Relaxed structures: In0.0625Al0.125Ga0.8125As0.75P0.25/In0.5625Ga0.4375As0.8125P0.1875 on GaAs(001)

Each layer is strained to the substrate's lattice, and an alloy is one quasirandom cell.

Bulk In0.0625Al0.125Ga0.8125As0.75P0.25, strained in its (001) plane (2 Al, 12 As, 13 Ga, 1 In and 4 P atoms), relaxed in r2SCAN+rVV10:
32
Lattice="7.9917 0 0 0 7.9917 0 0 0 11.2046" pbc="T T T"
Ga 4.005 3.945 0.648
Ga 4.043 0.047 0.69
Al 7.939 0.006 0.725
Ga 7.982 3.992 0.682
As 2.005 0.007 2.086
P 5.983 0.014 2.086
As 2.02 3.988 2.064
As 5.971 3.994 2.068
Ga 5.977 1.975 3.443
Al 5.972 6.03 3.432
Ga 2.019 2.011 3.5
Ga 2.031 5.98 3.492
As 7.973 2.08 4.832
As 7.973 5.906 4.825
As 4.02 1.991 4.918
As 4.025 6.002 4.918
Ga 4.042 0 6.349
In 7.951 0.002 6.347
Ga 4.048 3.996 6.332
Ga 7.936 3.988 6.337
As 2.004 3.987 7.713
P 5.983 3.987 7.717
As 2.095 0.007 7.794
P 5.896 0.005 7.799
Ga 5.935 2.012 9.094
Ga 2.011 5.982 9.14
Ga 5.969 5.976 9.057
Ga 2.056 2.008 9.17
P 4.016 2.002 10.511
As 7.973 1.989 10.49
As 4.015 5.986 10.52
As 7.964 6.004 10.494

Bulk In0.5625Ga0.4375As0.8125P0.1875, strained in its (001) plane (13 As, 7 Ga, 9 In and 3 P atoms), relaxed in r2SCAN+rVV10:
32
Lattice="7.9917 0 0 0 7.9917 0 0 0 12.1131" pbc="T T T"
Ga 4.05 3.954 0.685
In 7.951 3.961 0.696
In 4.064 0.04 0.753
In 7.905 0.06 0.758
As 2.103 3.984 2.129
As 1.991 0.008 2.286
As 5.898 3.885 2.26
P 5.979 0.126 2.407
Ga 5.936 2.015 3.818
In 2.013 5.939 3.822
In 5.979 5.992 3.776
In 2.055 2.05 3.859
P 4.119 2.081 5.322
As 7.874 2.081 5.3
As 4.013 5.912 5.443
As 7.976 5.902 5.422
Ga 4.047 3.916 6.811
In 7.912 0.033 6.91
In 4.073 0.077 6.86
Ga 7.946 3.951 6.852
As 2.011 3.881 8.198
As 5.983 3.982 8.324
As 2.022 0.101 8.402
P 5.964 -0.001 8.516
Ga 2.019 2.046 9.808
Ga 5.977 1.995 9.78
In 2.027 5.937 9.816
Ga 5.964 5.988 9.782
As 7.984 2.001 11.147
As 4.01 2.081 11.241
As 7.874 6.014 11.265
As 4.115 5.909 11.362

A superlattice of the two layers (4 Al, 38 As, 28 Ga, 16 In and 10 P atoms), relaxed in r2SCAN:
96
Lattice="7.9917 0 0 0 7.9917 0 0 0 34.9772" pbc="T T T"
Ga 4.029 3.93 0.646
Al 7.939 0.021 0.744
Ga 4.055 0.06 0.743
Ga 7.97 3.973 0.716
As 2.003 0.029 2.107
P 5.997 0.016 2.122
As 2.033 3.967 2.061
As 5.968 3.992 2.1
Ga 2.026 2.017 3.525
Ga 5.982 1.976 3.47
Ga 2.037 5.976 3.478
Al 5.978 6.031 3.453
As 7.979 2.084 4.849
As 7.987 5.904 4.827
As 4.025 1.993 4.936
As 4.023 6.003 4.92
Ga 4.05 4.001 6.336
Ga 7.941 3.993 6.341
Ga 4.044 7.991 6.354
In 7.957 7.991 6.351
As 2.005 3.99 7.712
P 5.988 3.993 7.712
As 2.1 0.009 7.798
P 5.898 0.006 7.798
Ga 5.937 2.017 9.085
Ga 2.013 5.981 9.133
Ga 5.971 5.976 9.051
Ga 2.058 2.014 9.168
P 4.019 2.017 10.501
As 7.973 1.988 10.48
As 4.016 5.976 10.506
As 7.965 6.01 10.479
Ga 4.047 0.047 11.847
Al 7.938 0.004 11.917
Ga 4.005 3.951 11.863
Ga 7.983 3.998 11.86
As 2.027 0.001 13.246
P 5.963 0.01 13.252
As 2 3.999 13.264
As 5.992 3.998 13.262
Ga 5.974 1.962 14.61
Al 5.972 6.043 14.612
Ga 2.015 1.993 14.656
Ga 2.033 6.003 14.686
As 7.974 1.967 15.976
As 7.964 6.045 16.003
As 4.01 2.05 16.064
As 4.037 5.94 16.101
Ga 4.028 3.978 17.549
In 7.962 3.987 17.561
In 4.041 0.018 17.678
In 7.917 0.034 17.683
As 2.099 3.979 19.014
As 5.894 3.907 19.111
As 1.986 0.002 19.218
P 5.975 0.11 19.299
Ga 5.932 2.024 20.676
In 2.01 5.92 20.719
In 5.976 5.984 20.666
In 2.048 2.059 20.754
P 4.123 2.085 22.192
As 7.862 2.085 22.172
As 4.013 5.906 22.326
As 7.971 5.896 22.306
In 4.07 0.079 23.727
Ga 4.047 3.912 23.684
Ga 7.94 3.947 23.727
In 7.913 0.034 23.779
As 2.009 3.879 25.059
As 5.979 3.979 25.187
As 2.02 0.1 25.273
P 5.962 7.99 25.381
Ga 5.976 1.997 26.636
Ga 5.961 5.981 26.638
Ga 2.018 2.051 26.668
In 2.024 5.927 26.68
As 7.98 2.024 27.998
As 4.011 2.093 28.092
As 7.867 5.995 28.12
As 4.117 5.89 28.217
In 4.064 0.038 29.682
In 7.897 0.065 29.682
Ga 4.053 3.947 29.672
In 7.943 3.959 29.693
As 2.105 3.977 31.119
As 1.985 0.006 31.184
P 5.979 0.134 31.322
As 5.892 3.87 31.267
In 5.981 6.027 32.708
In 2.053 2.002 32.797
Ga 5.933 1.966 32.799
In 2.015 5.976 32.755
P 4.093 1.968 34.291
As 7.897 1.994 34.266
As 4.015 6.017 34.37
As 7.978 5.997 34.352
